Relaxed surfaces of Pd7Fe2 (C2/m)

Miller indices refer to the conventional cell with roughly a = 8.7 Å, b = 3.9 Å, c = 8.2 Å, beta = 108.4°. A slab's termination, or an adsorbate's site, needn't be the most stable one. Unless it was free, the lattice is the bulk crystal's, which may come from another functional.

A (310) slab (10 Fe and 35 Pd atoms, net moment 45 μB), relaxed in r2SCAN:
45
Lattice="7.2549 0 0 -1.5049 8.0263 0 0 0 23.2446" pbc="T T F"
Pd 6.259 1.184 7.139
Pd 5.785 3.82 7.137
Pd 3.15 4.75 7.135
Pd 0.598 5.649 7.128
Pd 1.6 0.288 7.161
Pd 3.703 2.033 7.161
Pd 5.253 6.535 7.159
Fe 2.661 7.397 7.319
Fe 1.088 2.967 7.359
Fe -0.47 6.817 9.343
Pd 3.12 0.591 9.388
Pd 0.544 1.461 9.406
Fe 5.23 2.375 9.35
Pd 2.639 3.233 9.405
Pd 0.016 4.161 9.373
Pd 4.716 5.044 9.388
Pd 2.109 5.951 9.399
Pd 4.207 7.742 9.391
Pd 0 0 11.622
Pd 4.671 0.88 11.624
Pd 6.747 2.643 11.623
Pd 4.169 3.582 11.605
Pd 1.581 4.445 11.639
Pd -0.997 5.383 11.621
Fe 3.664 6.229 11.58
Pd 1.079 7.147 11.62
Fe 2.086 1.798 11.665
Pd 3.641 2.076 13.846
Pd 3.111 4.794 13.84
Pd 5.206 6.566 13.839
Pd 1.543 0.284 13.854
Fe 6.22 1.209 13.902
Pd 1.034 2.982 13.857
Pd 5.734 3.866 13.871
Fe 0.52 5.651 13.894
Pd 2.63 7.436 13.857
Fe 3.089 0.629 15.925
Fe 4.662 5.06 15.886
Pd 0.497 1.491 16.086
Pd 5.152 2.378 16.117
Pd 2.6 3.277 16.109
Pd -0.035 4.206 16.107
Pd 2.047 5.994 16.084
Pd -0.509 6.842 16.106
Pd 4.15 7.739 16.084

A (11-3) slab (10 Fe and 35 Pd atoms, net moment 45.2 μB), relaxed in r2SCAN:
45
Lattice="4.727 0 0 2.3386 12.3433 0 0 0 23.2404" pbc="T T F"
Pd 0.795 1.384 7.147
Pd 3.126 2.754 7.143
Pd 3.103 11.006 7.145
Pd 0.799 4.127 7.154
Pd 5.48 6.855 7.156
Pd 3.08 8.2 7.151
Pd 5.466 9.611 7.159
Fe 3.131 5.511 7.336
Fe 3.118 0.013 7.359
Fe 1.531 2.761 9.336
Fe 6.25 8.263 9.343
Pd 1.531 0.032 9.399
Pd 3.896 1.415 9.384
Pd 3.892 4.136 9.382
Pd 1.511 5.516 9.376
Pd 3.888 6.886 9.414
Pd 3.872 9.606 9.409
Pd 6.219 10.972 9.413
Pd 2.279 1.412 11.608
Pd 4.679 2.789 11.633
Pd 2.29 4.175 11.578
Fe 4.643 5.524 11.647
Pd 2.268 6.912 11.596
Pd 4.648 8.272 11.62
Pd 2.301 9.633 11.644
Fe 4.654 11.02 11.594
Pd 4.668 0.026 11.663
Pd 5.427 4.169 13.841
Pd 3.078 5.572 13.827
Pd 5.425 6.938 13.831
Pd 5.409 9.658 13.827
Pd 3.066 0.065 13.858
Fe 0.7 1.44 13.904
Pd 3.062 2.786 13.857
Fe 3.046 8.281 13.898
Pd 3.058 11.028 13.865
Fe 3.84 4.188 15.882
Fe 6.165 11.034 15.905
Pd 1.432 0.074 16.086
Pd 3.832 1.447 16.097
Pd 1.436 2.817 16.093
Pd 1.467 5.539 16.095
Pd 3.831 6.933 16.081
Pd 6.217 8.344 16.09
Pd 3.817 9.689 16.084

A (010) slab (12 Fe and 42 Pd atoms, net moment 54.6 μB), relaxed in r2SCAN:
54
Lattice="8.1662 0 0 2.674 8.1905 0 0 0 24.009" pbc="T T F"
Pd 2.712 0.085 7.131
Pd 5.391 2.695 7.124
Pd 8.251 2.821 7.111
Pd 2.589 5.37 7.111
Pd 5.45 5.495 7.124
Pd 8.129 8.106 7.131
Pd 0 0 7.161
Fe 2.727 2.695 7.375
Fe 8.113 5.496 7.375
Fe 6.805 1.362 9.006
Fe 4.035 6.829 9.006
Pd 1.33 1.351 9.097
Pd 4.098 1.366 9.091
Pd 1.337 4.095 9.119
Pd 4.051 4.113 9.072
Pd 6.789 4.077 9.072
Pd 6.742 6.825 9.091
Pd 9.511 6.839 9.097
Pd 2.693 0.007 11.045
Fe 2.724 2.71 11.035
Pd 5.425 2.709 11.028
Pd 8.151 2.72 11.027
Pd 2.689 5.47 11.027
Pd 5.415 5.482 11.028
Fe 8.116 5.48 11.035
Pd 8.148 8.183 11.045
Pd 0 0 11.057
Pd 1.352 1.375 12.982
Pd 4.078 1.387 12.981
Fe 6.779 1.385 12.974
Pd 1.337 4.095 12.952
Pd 4.03 4.102 12.964
Pd 6.811 4.088 12.964
Fe 4.061 6.806 12.974
Pd 6.762 6.804 12.981
Pd 9.488 6.816 12.982
Pd 0 0 14.89
Pd 2.714 0.018 14.937
Pd 5.405 2.73 14.918
Pd 8.174 2.744 14.912
Pd 2.667 5.447 14.912
Pd 5.435 5.461 14.918
Pd 8.126 8.173 14.937
Fe 2.698 2.734 15.003
Fe 8.142 5.457 15.003
Fe 6.776 1.401 16.634
Fe 4.064 6.79 16.634
Pd 1.337 4.095 16.848
Pd 1.252 1.275 16.898
Pd 4.112 1.4 16.885
Pd 6.792 4.01 16.878
Pd 4.049 4.18 16.878
Pd 6.728 6.79 16.885
Pd 9.588 6.916 16.898

A (40-3) slab (12 Fe and 42 Pd atoms, net moment 54.5 μB), relaxed in r2SCAN:
54
Lattice="3.8916 0 0 1.9458 17.3999 0 0 0 23.9201" pbc="T T F"
Pd 1.946 4.048 7.11
Pd 1.946 7.678 7.109
Pd 1.946 11.453 7.098
Pd 1.946 0.013 7.219
Pd 3.892 1.943 7.189
Pd 3.892 13.496 7.181
Pd 1.946 15.475 7.194
Fe 3.892 5.732 7.397
Fe 3.892 9.67 7.377
Fe 3.892 0.016 9.012
Pd 3.892 11.587 9.034
Fe 1.946 13.507 8.993
Pd 3.892 15.446 9.04
Pd 1.946 1.965 9.082
Pd 3.892 3.883 9.132
Pd 1.946 5.808 9.149
Pd 3.892 7.697 9.057
Pd 1.946 9.596 9.066
Pd 3.892 1.919 10.991
Fe 1.946 3.827 11.045
Fe 1.946 7.719 11.045
Pd 3.892 9.63 11.018
Pd 1.946 11.603 10.987
Pd 3.892 13.527 10.972
Pd 1.946 15.452 10.954
Pd 3.892 17.366 10.97
Pd 3.892 5.786 11.055
Pd 1.946 5.766 12.948
Pd 3.892 7.69 12.933
Pd 1.946 9.663 12.902
Fe 3.892 11.574 12.875
Pd 1.946 13.507 12.865
Fe 3.892 15.466 12.875
Pd 1.946 17.374 12.929
Pd 1.946 1.927 12.95
Pd 3.892 3.841 12.966
Pd 3.892 13.485 14.771
Pd 1.946 15.41 14.788
Pd 3.892 17.328 14.838
Fe 3.892 1.877 14.909
Pd 1.946 3.847 14.88
Fe 3.892 5.786 14.927
Pd 1.946 7.706 14.886
Pd 3.892 9.697 14.854
Pd 1.946 11.596 14.864
Fe 1.946 9.623 16.543
Fe 1.946 13.561 16.523
Pd 1.946 1.881 16.701
Pd 3.892 3.818 16.726
Pd 1.946 5.797 16.739
Pd 1.946 17.35 16.731
Pd 3.892 7.84 16.822
Pd 3.892 11.615 16.811
Pd 3.892 15.245 16.81

A (310) slab (8 Fe and 28 Pd atoms, net moment 35.4 μB), relaxed in RPBE:
36
Lattice="7.3694 0 0 -1.5452 8.1751 0 0 0 21.1274" pbc="T T F"
Pd 5.869 3.887 7.136
Pd 3.171 4.826 7.129
Pd 0.588 5.766 7.126
Pd 1.61 0.301 7.151
Pd 6.339 1.204 7.157
Pd 3.747 2.075 7.15
Pd 5.303 6.654 7.16
Fe 2.69 7.529 7.34
Fe 1.098 3.02 7.373
Pd 3.167 0.599 9.402
Fe 5.301 2.425 9.406
Pd 0.009 4.238 9.403
Pd 4.77 5.126 9.428
Pd 2.131 6.058 9.435
Fe -0.496 6.937 9.366
Pd 4.264 7.868 9.449
Pd 0.545 1.483 9.457
Pd 2.67 3.28 9.453
Pd 0.004 0 11.725
Pd 4.732 0.906 11.679
Pd -0.505 2.716 11.692
Pd 4.225 3.649 11.7
Pd 1.617 4.536 11.724
Pd 6.325 5.495 11.674
Fe 3.694 6.349 11.721
Pd 1.081 7.292 11.671
Fe 2.122 1.838 11.761
Fe 6.305 1.246 13.787
Fe 0.528 5.754 13.754
Pd 1.561 0.298 13.977
Pd 3.692 2.121 13.967
Pd 1.038 3.009 14.002
Pd 5.824 3.948 13.998
Pd 3.127 4.887 13.992
Pd 5.249 6.699 13.977
Pd 2.657 7.571 13.97

A (310) slab with O added as an adsorbate (8 Fe, 1 O and 28 Pd atoms, net moment 34.7 μB), relaxed in RPBE with the first 18 atoms held:
37
Lattice="7.3694 0 0 -1.5452 8.1751 0 0 0 21.1274" pbc="T T F"
Pd 1.61 0.301 5.901
Pd 6.339 1.204 5.907
Pd 3.747 2.075 5.9
Pd 5.869 3.887 5.886
Pd 3.171 4.826 5.879
Pd 0.588 5.766 5.876
Pd 5.303 6.654 5.91
Fe 1.098 3.02 6.123
Fe 2.69 7.529 6.09
Fe -0.496 6.937 8.116
Pd 3.167 0.599 8.152
Pd 0.545 1.483 8.207
Fe 5.301 2.425 8.156
Pd 2.67 3.28 8.203
Pd 0.009 4.238 8.153
Pd 4.77 5.126 8.178
Pd 2.131 6.058 8.185
Pd 4.264 7.868 8.199
Pd 4.72 0.916 10.409
Pd 6.842 2.72 10.44
Pd 6.318 5.498 10.433
Pd 1.057 7.296 10.409
Fe 2.102 1.843 10.509
Pd 4.223 3.658 10.457
Pd 1.602 4.541 10.468
Fe 3.688 6.354 10.47
Pd 5.802 8.162 10.49
Fe 6.303 1.255 12.539
Fe 0.617 5.8 12.603
Pd 1.576 0.326 12.708
Pd 3.694 2.122 12.693
Pd 1.047 2.984 12.724
Pd 3.107 4.9 12.719
Pd 2.676 7.59 12.677
Pd 5.786 3.867 12.842
Pd 5.221 6.757 12.842
O -0.678 5.532 13.805

A (310) slab with O added as an adsorbate (8 Fe, 1 O and 28 Pd atoms, net moment 34.8 μB), relaxed in RPBE with the first 18 atoms held:
37
Lattice="7.3694 0 0 -1.5452 8.1751 0 0 0 21.1274" pbc="T T F"
Pd 1.61 0.301 5.901
Pd 6.339 1.204 5.907
Pd 3.747 2.075 5.9
Pd 5.869 3.887 5.886
Pd 3.171 4.826 5.879
Pd 0.588 5.766 5.876
Pd 5.303 6.654 5.91
Fe 1.098 3.02 6.123
Fe 2.69 7.529 6.09
Fe -0.496 6.937 8.116
Pd 3.167 0.599 8.152
Pd 0.545 1.483 8.207
Fe 5.301 2.425 8.156
Pd 2.67 3.28 8.203
Pd 0.009 4.238 8.153
Pd 4.77 5.126 8.178
Pd 2.131 6.058 8.185
Pd 4.264 7.868 8.199
Pd 4.751 0.901 10.431
Pd -0.501 2.703 10.44
Pd 4.233 3.637 10.43
Pd 6.324 5.48 10.448
Fe 3.702 6.331 10.45
Pd 1.108 7.282 10.441
Fe 2.123 1.825 10.504
Pd 1.616 4.525 10.468
Pd -1.526 8.16 10.46
Fe 0.544 5.745 12.511
Pd 1.567 0.305 12.71
Fe 6.342 1.257 12.657
Pd 3.662 2.128 12.685
Pd 1.037 3.02 12.747
Pd 5.825 3.9 12.734
Pd 3.133 4.851 12.721
Pd 5.327 6.615 12.776
Pd 2.613 7.538 12.763
O 4.347 8.155 13.859
